Relaxed surfaces of Cu2SnTe3 (Imm2)

Miller indices refer to the conventional cell with roughly a = 4.4 Å, b = 13.1 Å, c = 6.1 Å. A slab's termination, or an adsorbate's site, needn't be the most stable one. Unless it was free, the lattice is the bulk crystal's, which may come from another functional.

A (010) slab (4 Cu, 2 Sn and 6 Te atoms), relaxed in RPBE:
12
Lattice="4.4735 0 0 0 6.2108 0 0 0 25.6951" pbc="T T F"
Te 0 1.686 7.072
Cu 2.237 2.742 7.762
Sn 0 0.269 9.499
Te 2.237 4.599 9.554
Cu 2.237 3.198 11.803
Te 0 1.82 11.905
Te 2.237 4.926 13.79
Cu 0 0.093 13.892
Te 0 1.494 16.141
Sn 2.237 3.374 16.196
Cu 0 5.848 17.933
Te 2.237 4.792 18.623

A (010) slab with C added as an adsorbate (1 C, 8 Cu, 4 Sn and 12 Te atoms), relaxed in RPBE with the first 16 atoms held:
25
Lattice="4.4735 6.2108 0 -4.4735 6.2108 0 0 0 25.6951" pbc="T T F"
Te 0 1.686 5.822
Te 0 7.897 5.822
Cu -2.237 8.953 6.512
Cu 2.237 8.953 6.512
Sn 0 0.269 8.249
Sn 0 6.48 8.249
Te -2.237 4.599 8.304
Te 2.237 4.599 8.304
Cu -2.237 3.198 10.553
Cu 2.237 3.198 10.553
Te 0 1.82 10.655
Te 0 8.031 10.655
Te -2.237 4.926 12.54
Te 2.237 4.926 12.54
Cu 0 0.093 12.642
Cu 0 6.304 12.642
Te 0.178 7.821 14.838
Te -0.065 1.478 14.855
Sn 2.256 3.246 14.884
Sn -2.156 3.689 15.149
Cu -0.1 11.906 16.515
C -2.848 5.07 16.817
Cu 0.342 6.208 16.804
Te 2.221 4.618 17.364
Te -1.722 5.818 18.317

A (010) slab with C added as an adsorbate (1 C, 8 Cu, 4 Sn and 12 Te atoms), relaxed in RPBE with the first 16 atoms held:
25
Lattice="4.4735 6.2108 0 -4.4735 6.2108 0 0 0 25.6951" pbc="T T F"
Te 0 1.686 5.822
Te 0 7.897 5.822
Cu -2.237 8.953 6.512
Cu 2.237 8.953 6.512
Sn 0 0.269 8.249
Sn 0 6.48 8.249
Te -2.237 4.599 8.304
Te 2.237 4.599 8.304
Cu -2.237 3.198 10.553
Cu 2.237 3.198 10.553
Te 0 1.82 10.655
Te 0 8.031 10.655
Te -2.237 4.926 12.54
Te 2.237 4.926 12.54
Cu 0 0.093 12.642
Cu 0 6.304 12.642
Te 0.199 1.611 14.706
Te 0.164 7.891 14.814
Sn 2.427 3.587 15.121
Sn -2.043 3.697 15.199
C 0.027 0.331 16.379
Cu -0.452 6.182 16.607
Cu 2.897 5.693 16.83
Te -2.861 5.84 17.484
Te 0.991 4.388 17.713

A (010) slab (8 Cu, 4 Sn and 12 Te atoms), relaxed in RPBE with the first 16 atoms held:
24
Lattice="4.4735 6.2108 0 -4.4735 6.2108 0 0 0 25.6951" pbc="T T F"
Te 0 1.686 5.822
Te 0 7.897 5.822
Cu -2.237 8.953 6.512
Cu 2.237 8.953 6.512
Sn 0 0.269 8.249
Sn 0 6.48 8.249
Te -2.237 4.599 8.304
Te 2.237 4.599 8.304
Cu -2.237 3.198 10.553
Cu 2.237 3.198 10.553
Te 0 1.82 10.655
Te 0 8.031 10.655
Te -2.237 4.926 12.54
Te 2.237 4.926 12.54
Cu 0 0.093 12.642
Cu 0 6.304 12.642
Te -0.003 1.487 14.895
Sn -2.24 3.363 14.94
Sn 2.234 3.362 14.94
Te -0.002 7.697 14.895
Cu 0.001 5.841 16.686
Cu 0.002 12.051 16.688
Te -2.235 4.783 17.369
Te 2.237 4.781 17.37

A (010) slab with H added as an adsorbate (8 Cu, 1 H, 4 Sn and 12 Te atoms), relaxed in RPBE with the first 16 atoms held:
25
Lattice="4.4735 6.2108 0 -4.4735 6.2108 0 0 0 25.6951" pbc="T T F"
Te 0 1.686 5.822
Te 0 7.897 5.822
Cu -2.237 8.953 6.512
Cu 2.237 8.953 6.512
Sn 0 0.269 8.249
Sn 0 6.48 8.249
Te -2.237 4.599 8.304
Te 2.237 4.599 8.304
Cu -2.237 3.198 10.553
Cu 2.237 3.198 10.553
Te 0 1.82 10.655
Te 0 8.031 10.655
Te -2.237 4.926 12.54
Te 2.237 4.926 12.54
Cu 0 0.093 12.642
Cu 0 6.304 12.642
Te 0.064 1.543 14.859
Sn -2.237 3.301 14.898
Te -0.064 7.754 14.859
Sn 2.237 3.7 15.234
Cu 0.029 6.071 16.86
Cu -0.029 12.282 16.86
Te -2.237 4.843 17.26
Te 2.237 6.126 18.222
H 2.237 4.561 18.839

A (010) slab with H added as an adsorbate (8 Cu, 1 H, 4 Sn and 12 Te atoms), relaxed in RPBE with the first 16 atoms held:
25
Lattice="4.4735 6.2108 0 -4.4735 6.2108 0 0 0 25.6951" pbc="T T F"
Te 0 1.686 5.822
Te 0 7.897 5.822
Cu -2.237 8.953 6.512
Cu 2.237 8.953 6.512
Sn 0 0.269 8.249
Sn 0 6.48 8.249
Te -2.237 4.599 8.304
Te 2.237 4.599 8.304
Cu -2.237 3.198 10.553
Cu 2.237 3.198 10.553
Te 0 1.82 10.655
Te 0 8.031 10.655
Te -2.237 4.926 12.54
Te 2.237 4.926 12.54
Cu 0 0.093 12.642
Cu 0 6.304 12.642
Te 0.063 1.573 14.839
Sn -2.257 3.313 14.91
Te -0.039 7.711 14.881
Sn 2.276 3.649 15.219
Cu 0.012 12.325 16.83
Cu 0.014 6.041 16.883
Te -2.254 4.813 17.305
H 3.072 6.909 17.437
Te 2.169 5.589 18.216

A (010) slab with Sn2Te8 beyond the crystal's formula (4 Cu, 4 Sn and 14 Te atoms), relaxed in r2SCAN+rVV10:
22
Lattice="6.0457 0 0 0 8.6762 0 0 0 28.9995" pbc="T T F"
Te 3.629 0.012 7.919
Te 4.652 2.193 9.204
Te 4.641 6.49 9.182
Te 1.109 0.002 11.097
Te 1.091 4.338 11.187
Sn 2.907 2.159 11.418
Sn 2.908 6.52 11.404
Cu 5.896 0.003 13.348
Cu 5.862 4.335 13.409
Te 4.516 2.162 13.669
Te 4.521 6.514 13.65
Te 1.493 0.007 15.33
Te 1.498 4.331 15.349
Cu 2.839 6.511 15.591
Cu 2.873 2.166 15.651
Sn 5.93 0.01 17.581
Sn 5.931 4.326 17.595
Te 4.114 6.507 17.812
Te 4.132 2.167 17.903
Te 1.618 4.355 19.818
Te 1.629 8.652 19.795
Te 0.606 2.157 21.081

A (010) slab with SnTe beyond the crystal's formula (4 Cu, 3 Sn and 7 Te atoms), relaxed in r2SCAN+rVV10:
14
Lattice="4.3381 0 0 0 6.0457 0 0 0 27.1936" pbc="T T F"
Sn 0 0.217 6.867
Te 2.169 4.368 7.21
Te 0 1.626 9.415
Cu 2.169 2.971 9.363
Te 2.169 4.721 11.225
Cu 0 0.016 11.394
Te 0 1.357 13.597
Sn 2.169 3.238 13.597
Cu 0 0.016 15.8
Te 2.169 4.721 15.969
Te 0 1.626 17.778
Cu 2.169 2.971 17.83
Te 2.169 4.368 19.984
Sn 0 0.217 20.327

A (010) slab with Te6 beyond the crystal's formula (8 Cu, 4 Sn and 18 Te atoms), relaxed in r2SCAN+rVV10:
30
Lattice="6.0457 0 0 0 8.6762 0 0 0 31.8446" pbc="T T F"
Te 2.461 4.338 7.897
Te 4.289 2.208 9.265
Te 4.289 6.468 9.265
Te 0.321 0 9.507
Sn 0.198 4.338 9.569
Cu 3.131 2.218 11.581
Cu 3.131 6.458 11.581
Te 1.83 0 11.823
Te 1.694 4.338 11.903
Te 4.761 2.159 13.571
Te 4.761 6.517 13.571
Cu 0.097 0 13.69
Cu 0.012 4.338 13.801
Te 1.388 0 15.895
Sn 3.247 2.169 15.922
Te 1.388 4.338 15.949
Sn 3.247 6.507 15.922
Cu 0.012 0 18.043
Cu 0.097 4.338 18.154
Te 4.761 2.179 18.274
Te 4.761 6.497 18.274
Te 1.694 0 19.942
Te 1.83 4.338 20.022
Cu 3.131 2.12 20.263
Cu 3.131 6.556 20.263
Sn 0.198 0 22.276
Te 0.321 4.338 22.338
Te 4.289 2.13 22.58
Te 4.289 6.546 22.58
Te 2.461 0 23.948

A (010) slab with Sn2Te4 beyond the crystal's formula (8 Cu, 6 Sn and 16 Te atoms), relaxed in r2SCAN+rVV10:
30
Lattice="7.4411 0 0 2.383 7.0492 0 0 0 31.8446" pbc="T T F"
Te 5.612 6.707 7.93
Sn 0.346 0.07 9.11
Sn 5.085 3.842 9.113
Te 2.244 4.284 9.385
Te 4.786 0.776 9.847
Cu 8.565 3.48 11.556
Te 1.235 0.91 11.727
Te 6.165 4.414 11.729
Cu 5.956 6.951 11.929
Te 2.488 4.459 13.486
Te 5.045 0.954 13.693
Cu 4.835 3.5 13.709
Cu 9.774 6.99 13.71
Sn 1.266 3.579 15.826
Te 1.021 0.734 15.924
Te 5.933 4.259 15.921
Sn 3.795 0.056 16.02
Cu 4.864 3.46 18.132
Cu 9.752 7.021 18.137
Te 2.519 4.474 18.152
Te 5.02 0.93 18.36
Cu 8.496 3.412 19.916
Te 1.256 0.874 20.123
Te 6.16 4.427 20.109
Cu 6.04 6.997 20.291
Te 2.266 4.288 21.998
Te 4.776 0.744 22.465
Sn 0.177 0.301 22.74
Sn 5.268 3.575 22.715
Te 8.135 3.186 23.915

A (101) slab (4 Cu, 2 Sn and 6 Te atoms), relaxed in RPBE with the first 6 atoms held:
12
Lattice="7.6696 0 0 -3.8491 6.6338 0 0 0 18.9173" pbc="T T F"
Te 1.351 2.345 7.946
Te 5.187 4.231 8.147
Te 1.056 6.609 8.147
Cu 5.098 0.078 10.77
Cu -2.491 4.449 10.77
Sn 1.239 2.152 10.863
Sn 3.738 6.49 6.847
Cu 3.839 2.182 7.666
Cu -0.039 4.415 7.666
Te 2.635 4.576 11.589
Te 6.224 2.23 11.765
Te -1.195 6.502 11.765

A (101) slab (4 Cu, 2 Sn and 6 Te atoms), relaxed in RPBE with the first 6 atoms held:
12
Lattice="7.6696 0 0 -3.8491 6.6338 0 0 0 18.9173" pbc="T T F"
Sn 3.738 6.49 5.597
Cu 3.839 2.182 6.416
Cu -0.039 4.415 6.416
Te 1.351 2.345 6.696
Te 5.187 4.231 6.897
Te 1.056 6.609 6.897
Cu 5.15 0.062 9.556
Sn 1.303 2.263 9.646
Cu -2.531 4.486 9.556
Te 2.673 4.642 10.438
Te 6.26 2.27 10.498
Te -1.178 6.554 10.498

A (101) slab (4 Cu, 2 Sn and 6 Te atoms), relaxed in RPBE with the first 6 atoms held:
12
Lattice="7.6696 0 0 -3.8491 6.6338 0 0 0 18.9173" pbc="T T F"
Te 6.224 2.23 5.902
Te -1.195 6.502 5.902
Te 2.635 4.576 6.078
Sn 1.239 2.152 6.804
Cu 5.098 0.078 6.897
Cu -2.491 4.449 6.897
Te 5.067 4.305 9.539
Te 1.18 6.543 9.539
Te 1.256 2.18 9.771
Cu 3.814 2.119 9.926
Cu -0.081 4.362 9.926
Sn 3.708 6.438 11.02

A (101) slab with C added as an adsorbate (1 C, 4 Cu, 2 Sn and 6 Te atoms), relaxed in RPBE with the first 6 atoms held:
13
Lattice="3.8205 6.6338 0 -7.6696 0 0 0 0 18.9173" pbc="T T F"
Te -1.446 2.23 5.902
Te -1.195 6.502 5.902
Te 2.635 4.576 6.078
Sn 1.239 2.152 6.804
Cu -2.572 0.078 6.897
Cu -2.491 4.449 6.897
Te -2.575 4.155 9.538
Te 1.731 6.592 9.504
Te 1.236 2.356 9.765
Cu -0.033 4.653 9.917
Cu -3.829 1.897 9.981
C -0.165 6.591 10.37
Sn -2.087 6.385 11.466

A (101) slab (4 Cu, 2 Sn and 6 Te atoms), relaxed in RPBE with the first 6 atoms held:
12
Lattice="3.8205 6.6338 0 -7.6696 0 0 0 0 18.9173" pbc="T T F"
Te -1.446 2.23 5.902
Te -1.195 6.502 5.902
Te 2.635 4.576 6.078
Sn 1.239 2.152 6.804
Cu -2.572 0.078 6.897
Cu -2.491 4.449 6.897
Te -2.7 4.438 9.518
Te -2.505 0.066 9.622
Cu -0.14 4.575 9.636
Te 1.139 2.293 9.718
Cu -3.951 2.17 9.836
Sn -1.319 6.567 11.197
